Relaxed crystal structures

Ag2HgGeTe3S (Cm), relaxed in HSEsol:
{"group": "Cm", "cell": {"a": 8.564, "b": 8.724, "c": 7.42, "beta": 124.47}, "sites": [["Ag", "4b", 0, 0.221, 0], ["Hg", "2a", 0.4754, 0, 0.5226], ["Ge", "2a", 0.9802, 0, 0.5395], ["Te", "2a", 0.3489, 0, 0.7989], ["Te", "4b", 0.3816, 0.2683, 0.2792], ["S", "2a", 0.8665, 0, 0.7453]]}
